Relaxed surfaces of AlMg13Te7Se7 (R3)

Miller indices refer to the conventional cell with roughly a = 11.6 Å, c = 42.6 Å. A slab's termination, or an adsorbate's site, needn't be the most stable one. Unless it was free, the lattice is the bulk crystal's, which may come from another functional.

A (10-11) slab (4 Al, 52 Mg, 28 Se and 28 Te atoms), relaxed in r2SCAN with the first 62 atoms held:
112
Lattice="11.5653 0 0 -5.7826 14.7721 0 0 0 33.6899" pbc="T T F"
Mg 6.608 8.906 11.613
Te 0 4.445 11.691
Mg 9.077 5.609 11.895
Se 2.481 0.894 12.038
Mg 0 1.713 12.325
Te -0.802 11.996 12.294
Mg -3.334 13.157 12.568
Se 1.651 8.434 12.725
Mg -0.823 9.236 13.013
Te 4.196 4.807 13.143
Mg 1.644 5.939 13.319
Se 6.61 1.209 13.421
Mg 4.141 2.017 13.732
Te 3.316 12.295 13.828
Mg 0.844 13.483 13.999
Se 5.783 8.617 14.15
Mg 3.286 9.56 14.433
Te 8.171 5.121 14.496
Al 5.783 6.22 14.706
Se 10.727 1.536 14.809
Mg 8.248 2.339 15.121
Te -4.101 12.602 15.153
Mg 5.005 13.811 15.387
Se -1.642 9.083 15.502
Mg 7.454 9.883 15.825
Te 0.785 5.382 15.869
Mg -1.671 6.598 16.133
Se 3.304 1.855 16.207
Mg 0.825 2.652 16.491
Te 0 12.963 16.569
Mg -2.488 14.127 16.773
Se 2.481 9.411 16.917
Te 4.981 5.742 17.173
Mg 0 10.231 17.203
Mg 2.449 6.903 17.446
Se 7.434 2.179 17.603
Mg 4.959 2.982 17.892
Te 4.196 13.325 18.022
Mg 1.644 14.457 18.197
Se 6.61 9.727 18.299
Mg 4.141 10.535 18.611
Te 9.099 6.041 18.707
Mg 6.627 7.229 18.878
Se 0 2.362 19.029
Mg 9.069 3.306 19.311
Te -3.395 13.639 19.374
Al 5.783 14.738 19.585
Se -0.839 10.054 19.688
Te 1.682 6.348 20.031
Mg -3.318 10.857 20
Mg -0.778 7.557 20.265
Se 4.14 2.829 20.38
Mg 1.672 3.629 20.703
Te 0.785 13.9 20.748
Mg 4.112 0.344 21.012
Se 3.304 10.373 21.086
Te 5.783 6.709 21.447
Mg 0.825 11.17 21.369
Mg 3.295 7.872 21.652
Se 8.264 3.157 21.795
Mg 5.783 3.976 22.081
Te 4.981 14.26 22.051
Te -0.501 3.308 7.061
Se 8.556 7.179 7.181
Mg 9.023 4.802 7.77
Te -1.365 11.11 8.017
Se -4.041 14.648 7.972
Mg -0.329 1.095 8.593
Te 3.488 3.672 8.607
Se 0.984 7.337 8.668
Mg -1.284 8.373 8.675
Mg -3.651 12.354 8.729
Mg 1.006 4.812 8.936
Mg 7.178 6.988 9.171
Se 5.804 0.002 9.402
Te 2.477 11.411 9.364
Mg 3.408 1.07 9.505
Al 0.096 12.406 9.759
Te 7.464 4.192 10.092
Se 4.959 7.707 10.101
Mg 2.411 8.716 10.167
Mg 4.757 5.136 10.417
Se 9.883 0.557 10.731
Mg 7.385 1.314 10.894
Te 6.547 11.602 10.983
Se -2.541 8.081 11.219
Mg 4.021 12.765 11.152
Se -4.132 10.6 22.411
Mg 8.072 0.698 22.503
Mg 5.003 11.524 22.725
Te -1.522 7.162 22.89
Se 0.78 3.393 23.08
Mg 7.485 8.113 23.221
Mg -1.648 4.412 23.4
Mg -2.274 11.88 23.596
Te -2.556 14.549 23.62
Se 0.029 10.865 23.803
Mg 5.382 1.457 24.017
Mg 0.733 0.94 24.082
Te 2.283 7.462 24.284
Mg 2.493 4.737 24.376
Se 4.871 3.931 24.619
Mg 1.929 12.213 24.841
Se 4.237 11.357 25.123
Al -0.373 8.426 25.231
Te 7.502 0.131 25.257
Mg 4.376 8.874 25.327
Mg 6.829 5.256 25.583
Se 9.079 4.244 25.788
Te 6.837 7.951 25.91
Mg 9.55 1.823 26.197
Te 0.373 0.901 26.703

A (10-11) slab (4 Al, 52 Mg, 28 Se and 28 Te atoms), relaxed in r2SCAN with the first 62 atoms held:
112
Lattice="11.5653 0 0 -5.7826 14.7721 0 0 0 33.676" pbc="T T F"
Mg 5.783 3.976 11.638
Te 4.981 14.26 11.608
Mg 8.232 0.648 11.881
Se -4.131 10.697 12.038
Mg 4.959 11.5 12.327
Te -1.586 7.071 12.457
Mg 7.427 8.203 12.632
Se 0.827 3.473 12.734
Mg -1.642 4.281 13.046
Te -2.467 14.558 13.142
Mg 0.844 0.975 13.313
Se 0 10.88 13.464
Mg -2.496 11.824 13.747
Te 2.388 7.385 13.81
Al 0 8.484 14.02
Se 4.944 3.8 14.123
Mg 2.465 4.603 14.435
Te 7.464 0.094 14.466
Mg 5.005 1.302 14.7
Se 4.14 11.347 14.815
Mg 1.672 12.147 15.138
Te 6.567 7.646 15.183
Mg 4.112 8.862 15.447
Se 9.086 4.119 15.521
Mg 6.608 4.915 15.805
Te 0 0.454 15.883
Mg 9.077 1.618 16.087
Se -3.302 11.675 16.23
Te -0.802 8.006 16.486
Mg 5.783 12.494 16.516
Mg -3.334 9.166 16.759
Se 1.651 4.443 16.917
Mg -0.823 5.246 17.205
Te 4.196 0.817 17.335
Mg 1.644 1.948 17.511
Se 0.827 11.991 17.613
Mg -1.642 12.799 17.924
Te 3.316 8.304 18.02
Mg 0.844 9.492 18.191
Se 5.783 4.626 18.342
Mg 3.286 5.57 18.625
Te 8.171 1.13 18.688
Al 5.783 2.23 18.898
Se 4.944 12.318 19.001
Te 7.464 8.611 19.344
Mg 2.465 13.121 19.313
Mg 5.005 9.82 19.579
Se -1.642 5.093 19.694
Mg 7.454 5.893 20.017
Te 0.785 1.392 20.061
Mg 9.894 2.607 20.325
Se -2.479 12.637 20.399
Mg -4.958 13.433 20.683
Te 0 8.972 20.761
Mg -2.488 10.136 20.965
Se 2.481 5.421 21.108
Te 4.981 1.751 21.365
Mg 0 6.24 21.395
Mg 2.449 2.912 21.638
Se 1.651 12.961 21.795
Mg -0.823 13.763 22.083
Te 4.196 9.334 22.214
Se 7.69 2.124 7.148
Te 4.574 13.242 7.299
Mg 2.338 14.569 7.838
Te -2.29 6.018 7.888
Se 6.729 9.693 7.962
Mg 9.394 3.379 8.624
Se 0.137 2.235 8.711
Mg 7.108 7.354 8.684
Mg 4.682 10.857 8.677
Te -3.282 13.617 8.675
Al -5.621 14.659 9.091
Mg 6.363 2.063 9.188
Te 1.793 6.315 9.249
Se -0.823 10.007 9.335
Mg -3.194 10.902 9.515
Mg -0.683 7.471 9.609
Se 4.146 2.743 10.121
Te 0.805 13.98 10.119
Mg 1.632 3.741 10.186
Mg 3.926 0.208 10.506
Se 3.269 10.333 10.751
Mg 0.762 11.106 10.872
Te 5.785 6.678 11.007
Mg 3.194 7.719 11.066
Se 8.199 3.116 11.189
Se 6.573 5.697 22.43
Mg 1.577 10.484 22.539
Mg 4.112 6.579 22.796
Te 9.038 2.016 22.885
Se 5.804 13.044 23.143
Mg 6.607 3.232 23.251
Mg -0.341 3.654 23.351
Mg 3.385 14.057 23.487
Te -3.361 9.818 23.604
Mg 8.315 7.088 23.652
Se -0.917 6.154 23.924
Al 5.718 10.714 23.942
Te 1.664 2.044 24.37
Se -1.352 13.854 24.477
Mg 1.04 7.448 24.951
Mg -3.971 13.925 25.122
Se 3.238 6.298 25.158
Te 0.504 10.139 25.155
Mg 3.47 3.807 25.368
Mg 6.342 0.381 25.465
Mg -2.215 11.643 25.669
Te 6.021 3.069 25.926
Se 2.728 14 25.927
Mg 2.748 11.513 26.042
Te 5.085 10.247 26.335

A (10-14) slab (4 Al, 52 Mg, 28 Se and 28 Te atoms), relaxed in r2SCAN with the first 48 atoms held:
112
Lattice="11.5653 0 0 0 19.6319 0 0 0 29.003" pbc="T T F"
Mg 0.844 8.928 11.952
Mg 0.844 18.744 11.952
Mg 6.608 3.77 12.156
Mg 6.608 13.586 12.156
Se 9.086 2.938 12.305
Se 9.086 12.754 12.305
Te 3.316 7.812 12.394
Te 3.316 17.628 12.394
Mg 5.005 0.086 12.993
Mg 5.005 9.902 12.993
Mg 10.742 4.753 13.207
Mg 10.742 14.569 13.207
Se 1.651 3.913 13.356
Te 7.464 8.737 13.391
Se 1.651 13.729 13.356
Te 7.464 18.553 13.391
Mg 9.077 1.049 14.039
Mg 9.077 10.865 14.039
Mg 3.286 5.74 14.278
Mg 3.286 15.556 14.278
Te 0 9.754 14.441
Te 0 19.57 14.441
Se 5.783 4.78 14.501
Se 5.783 14.596 14.501
Mg 1.644 2.044 15.111
Mg 1.644 11.86 15.111
Mg 7.454 6.712 15.325
Mg 7.454 16.528 15.325
Se 9.923 5.857 15.443
Se 9.923 15.673 15.443
Te 4.196 0.974 15.521
Te 4.196 10.79 15.521
Al 5.783 2.977 16.175
Al 5.783 12.793 16.175
Mg 0 7.698 16.349
Mg 0 17.514 16.349
Te 8.171 1.919 16.539
Se 2.481 6.845 16.507
Te 8.171 11.735 16.539
Se 2.481 16.661 16.507
Mg 9.894 4.014 17.226
Mg 9.894 13.83 17.226
Mg 4.141 8.662 17.419
Mg 4.141 18.478 17.419
Te 0.785 2.828 17.601
Se 6.61 7.806 17.55
Te 0.785 12.644 17.601
Se 6.61 17.622 17.55
Se 11.527 17.347 7.419
Te 10.335 3.977 7.928
Te 10.113 13.785 7.954
Se 4.011 8.855 8.217
Se 4.141 18.614 8.188
Mg 9.199 16.416 8.429
Mg 1.489 8.782 8.525
Mg 1.673 18.916 8.455
Al 0.499 6.066 8.655
Al 0.389 15.415 8.748
Te 2.717 4.655 8.964
Te 2.752 14.48 8.993
Se 8.313 19.446 9.141
Se 8.138 9.96 9.187
Mg 5.826 0.401 9.365
Mg 5.664 10.346 9.365
Mg 10.039 1.707 9.654
Mg 4.081 6.88 9.794
Mg 4.258 16.672 9.845
Mg 9.786 11.782 9.941
Mg 9.092 4.796 10.11
Te 6.811 15.581 10.056
Se 0.877 0.967 10.227
Se 0.696 10.731 10.154
Te 6.626 5.815 10.282
Mg 8.255 8.063 10.827
Mg 2.484 2.903 11.039
Mg 2.362 12.621 11.021
Mg 8.312 17.69 11.009
Te 10.903 16.501 11.147
Te 10.789 6.724 11.229
Se 4.984 1.955 11.272
Se 4.869 11.827 11.33
Mg 2.412 4.986 18.328
Mg 1.141 9.97 18.307
Se 10.735 18.737 18.33
Mg 2.265 14.878 18.427
Mg 8.262 19.384 18.406
Te 5.052 3.909 18.524
Te 4.996 13.809 18.485
Se 10.516 8.59 18.65
Mg 8.114 9.69 18.692
Mg 6.829 16.007 19.443
Mg 0.955 0.679 19.468
Mg 6.771 6.062 19.554
Se 3.312 9.654 19.702
Te 9.392 15.059 19.715
Se 3.466 19.401 19.721
Mg 5.34 1.494 19.872
Te 9.167 4.518 19.88
Mg 5.078 11.408 19.956
Mg 10.975 6.576 20.122
Mg 11.045 17.604 20.607
Se 7.434 0.472 20.684
Se 7.361 11.026 20.797
Te 1.811 5.687 20.94
Te 1.531 15.763 20.949
Mg 9.504 1.864 20.954
Mg 7.495 13.529 20.997
Mg 3.817 7.542 21.121
Mg 3.811 17.15 21.115
Se 11.394 0.39 21.71
Te 6.235 7.009 21.966
Te 6.015 15.815 22.032

A (0001) slab (2 Al, 26 Mg, 14 Se and 14 Te atoms), relaxed in r2SCAN with the first 21 atoms held:
56
Lattice="11.5653 0 0 -5.7826 10.0158 0 0 0 28.7099" pbc="T T F"
Se 0 6.677 13.495
Se 4.944 0.958 13.643
Se 0.827 2.385 13.638
Se 8.264 3.803 13.643
Se 4.14 5.255 13.643
Se -4.131 8.107 13.638
Se 3.304 9.54 13.638
Mg 1.672 4.76 14.35
Mg -2.496 6.188 14.35
Mg 0.825 9.084 14.35
Mg 2.465 0.473 14.355
Mg 9.924 1.898 14.355
Mg 5.783 3.339 14.377
Mg 4.959 7.645 14.355
Te 2.388 0.453 17.206
Te 9.979 1.842 17.206
Te 5.783 3.339 17.182
Te 1.682 4.8 17.15
Te -2.467 6.159 17.15
Te 4.981 7.721 17.206
Te 0.785 9.072 17.15
Mg 2.957 9.783 7.725
Mg 4.865 7.813 8.537
Te 7.493 1.435 9.812
Te 6.498 5.817 9.777
Te 3.348 2.804 9.85
Te -0.786 4.41 9.99
Te -1.545 8.494 9.978
Te 0.034 0.013 10.076
Te 2.386 7.13 10.173
Mg 8.267 3.872 10.94
Mg 4.965 0.942 10.979
Mg 0.931 2.497 11.015
Mg 4.11 5.107 11.036
Al -0.069 6.664 11.015
Mg -4.049 8.079 11.038
Mg 3.289 9.601 11.114
Al 11.551 0.007 18.079
Mg 3.299 2.893 18.19
Mg 7.437 1.441 18.298
Mg 6.668 5.69 18.308
Mg 2.397 7.174 18.307
Mg -1.639 8.491 18.315
Mg -0.79 4.344 18.466
Se 11.544 0.03 20.534
Se 7.424 1.446 20.839
Se 3.388 2.892 20.806
Mg 5 0.867 20.938
Mg 0.828 2.537 20.889
Se -0.815 4.244 20.909
Mg 4.17 5.398 20.94
Se 6.632 5.708 20.851
Se 2.424 7.16 20.852
Mg -4.157 8.064 20.877
Se -1.736 8.593 20.854
Mg 3.186 9.516 20.878

A (11-20) slab (4 Al, 52 Mg, 28 Se and 28 Te atoms), relaxed in r2SCAN with the first 40 atoms held:
112
Lattice="15.8636 0 0 7.432 18.1707 0 0 0 25.9014" pbc="T T F"
Te 6.524 0.387 11.279
Mg 14.061 3.895 11.338
Se 16.387 4.975 11.321
Mg 7.705 8.283 11.319
Te 10.24 9.472 11.279
Mg 17.777 12.98 11.338
Se 20.103 14.06 11.321
Mg 11.421 17.369 11.319
Mg 12.248 7.804 12.138
Se 14.58 8.87 12.145
Mg 15.964 16.889 12.138
Se 18.296 17.955 12.145
Mg 2.169 3.12 12.165
Te 4.726 4.262 12.176
Mg 5.885 12.206 12.165
Te 8.442 13.348 12.176
Mg 6.753 2.565 12.943
Te 18.81 8.229 12.882
Mg 10.469 11.651 12.943
Te 22.526 17.314 12.882
Se 9.057 3.691 12.975
Mg 16.232 7.011 12.959
Se 12.773 12.776 12.975
Mg 19.948 16.097 12.959
Mg 10.702 1.824 13.78
Te 13.23 3.029 13.81
Mg 4.931 6.478 13.788
Se 7.251 7.57 13.798
Mg 14.418 10.91 13.78
Te 16.946 12.115 13.81
Mg 8.647 15.563 13.788
Se 10.967 16.655 13.798
Mg 15.252 1.343 14.605
Se 1.736 2.373 14.634
Mg 8.901 5.718 14.635
Mg 18.968 10.428 14.605
Se 5.452 11.459 14.634
Mg 12.617 14.803 14.635
Te 11.463 6.969 14.69
Te 15.179 16.055 14.69
Se 17.171 3.792 7.321
Se 20.887 12.878 7.321
Mg 14.687 3.417 7.479
Mg 18.403 12.502 7.479
Te 5.421 3.06 7.745
Te 9.137 12.146 7.745
Mg 13.487 5.884 8.032
Mg 17.203 14.969 8.032
Se 15.241 7.677 8.088
Se 18.957 16.763 8.088
Mg 2.917 2.382 8.504
Mg 6.633 11.467 8.504
Te 3.693 7.089 8.673
Te 7.409 16.174 8.673
Mg 16.951 5.916 8.754
Mg 20.667 15.001 8.754
Se 9.756 2.43 8.976
Se 13.472 11.515 8.976
Mg 7.383 1.801 9.059
Mg 11.099 10.887 9.059
Mg 5.58 5.221 9.509
Mg 9.296 14.306 9.509
Mg 11.312 0.536 9.636
Mg 15.028 9.621 9.636
Te 13.999 1.649 9.668
Te 17.715 10.734 9.668
Se 7.84 6.268 9.838
Se 11.556 15.354 9.838
Mg 9.547 4.492 10.439
Al 19.512 8.993 10.356
Mg 13.263 13.577 10.439
Al 23.228 18.078 10.356
Te 12.084 5.649 10.502
Te 15.8 14.735 10.502
Se 2.156 0.992 10.636
Se 5.872 10.078 10.636
Mg 3.444 0.508 15.425
Se 15.677 6.288 15.429
Mg 7.16 9.593 15.425
Se 19.393 15.373 15.429
Te 6.1 1.569 15.482
Te 9.816 10.655 15.482
Mg 17.571 4.654 15.655
Mg 21.287 13.739 15.655
Mg 13.292 5.04 15.787
Mg 17.008 14.126 15.787
Se 10.125 0.993 16.234
Se 13.841 10.079 16.234
Te 4.156 5.56 16.487
Mg 15.969 8.589 16.482
Al 11.627 8.931 16.469
Te 7.872 14.645 16.487
Mg 19.685 17.675 16.482
Al 15.343 18.016 16.469
Mg 6.291 3.91 16.783
Mg 10.007 12.995 16.783
Se 8.518 4.989 17.13
Se 12.234 14.075 17.13
Te 14.538 0.687 17.271
Te 18.254 9.773 17.271
Mg 10.539 3.338 17.391
Mg 14.255 12.424 17.391
Mg 4.465 8.102 17.47
Mg 8.181 17.188 17.47
Se 6.767 8.922 17.845
Se 10.483 18.007 17.845
Mg 8.788 7.438 18.051
Mg 12.504 16.523 18.051
Te 12.769 4.306 18.305
Te 16.485 13.392 18.305
Te 11.11 8.51 18.894
Te 14.826 17.595 18.894
